Relaxed structures: R-3m Pt2Te3(0001) on P63/mmc MoSe2(0001)

3 cells of Pt2Te3(0001) on 4 of MoSe2(0001), with [1-100] along [11-20]; the film is strained by −4.8% and −4.8% in the plane and +7.8% along its normal. The learned potential PET-MAD placed the film on the substrate, for up to three pairs of terminations. DFT then relaxed up to 6 Å on each side of the interface, with the rest of the substrate held and the rest of the film rigid, and the same atoms of each slab alone.

The interface (16 Mo, 12 Pt, 32 Se and 18 Te atoms), relaxed in r2SCAN+rVV10:
78
Lattice="6.6199 0 0 -3.31 5.733 0 0 0 56" pbc="T T F"
Se 1.66 0.955 6.787
Se 4.97 0.955 6.787
Se 0.005 3.822 6.787
Se 3.315 3.822 6.787
Mo 0.003 1.91 8.441
Mo 3.313 1.91 8.441
Mo -1.652 4.777 8.441
Mo 1.658 4.777 8.441
Se 1.657 0.954 10.09
Se 4.967 0.954 10.09
Se 0.002 3.821 10.09
Se 3.312 3.821 10.09
Se 0 1.911 13.375
Se 3.31 1.911 13.375
Se -1.655 4.777 13.375
Se 1.655 4.777 13.375
Mo 1.655 0.956 15.034
Mo 4.965 0.956 15.034
Mo 0 3.822 15.034
Mo 3.31 3.822 15.034
Se 0 1.911 16.694
Se 3.31 1.911 16.694
Se -1.655 4.777 16.694
Se 1.655 4.777 16.694
Se 1.655 0.956 19.938
Se 4.965 0.956 19.938
Se 0 3.822 19.938
Se 3.31 3.822 19.938
Mo 0 1.911 21.597
Mo 3.31 1.911 21.597
Mo -1.655 4.777 21.597
Mo 1.655 4.777 21.597
Se 1.655 0.956 23.256
Se 4.965 0.956 23.256
Se 0 3.822 23.256
Se 3.31 3.822 23.256
Se 0.002 1.915 26.472
Se 3.309 1.911 26.47
Se -1.661 4.776 26.472
Se 1.651 4.784 26.47
Mo 1.657 0.955 28.126
Mo 4.965 0.962 28.128
Mo -0.001 3.827 28.126
Mo 3.299 3.82 28.126
Se 0.009 1.917 29.779
Se 3.309 1.91 29.791
Se -1.667 4.771 29.773
Se 1.649 4.789 29.785
Te 2.258 3.483 33.347
Te 5.536 1.585 33.351
Te -1.051 5.43 33.355
Pt 0.041 3.498 34.831
Pt 3.35 5.409 34.835
Pt 3.351 1.589 34.865
Te 1.134 1.588 36.31
Te 4.46 3.507 36.31
Te 1.148 5.401 36.308
Te 5.574 1.619 39.095
Te 2.264 3.53 39.095
Te -1.046 5.441 39.095
Pt 3.369 1.619 40.44
Pt 0.059 3.53 40.44
Pt 3.369 5.441 40.44
Pt 1.163 1.619 41.987
Pt 4.473 3.53 41.987
Pt 1.163 5.441 41.987
Te 5.576 1.618 43.33
Te 2.266 3.529 43.33
Te -1.044 5.44 43.33
Te 3.369 1.611 46.173
Te 0.06 3.522 46.173
Te 3.369 5.433 46.173
Pt 1.162 1.611 47.659
Pt 4.473 3.522 47.659
Pt 1.163 5.433 47.659
Te 5.575 1.611 49.179
Te 2.265 3.522 49.179
Te -1.045 5.433 49.179

The strained slab of R-3m Pt2Te3(0001) alone (12 Pt and 18 Te atoms), relaxed in r2SCAN+rVV10:
30
Lattice="6.6199 0 0 -3.31 5.733 0 0 0 30.24" pbc="T T F"
Te 5.556 1.577 7.209
Te 2.246 3.489 7.209
Te -1.064 5.4 7.209
Pt 3.349 1.577 8.699
Pt 0.039 3.488 8.698
Pt 3.349 5.398 8.699
Te 1.142 1.576 10.163
Te 4.453 3.487 10.164
Te 1.142 5.399 10.163
Te 5.56 1.592 13.001
Te 2.251 3.503 13.001
Te -1.059 5.414 13.001
Pt 3.356 1.593 14.346
Pt 0.045 3.503 14.346
Pt 3.356 5.415 14.346
Pt 1.15 1.592 15.893
Pt 4.46 3.503 15.893
Pt 1.15 5.414 15.893
Te 5.563 1.592 17.236
Te 2.253 3.503 17.236
Te -1.057 5.414 17.236
Te 3.356 1.585 20.079
Te 0.046 3.496 20.079
Te 3.356 5.407 20.079
Pt 1.149 1.585 21.565
Pt 4.459 3.496 21.565
Pt 1.149 5.407 21.565
Te 5.561 1.584 23.085
Te 2.251 3.495 23.085
Te -1.059 5.406 23.085
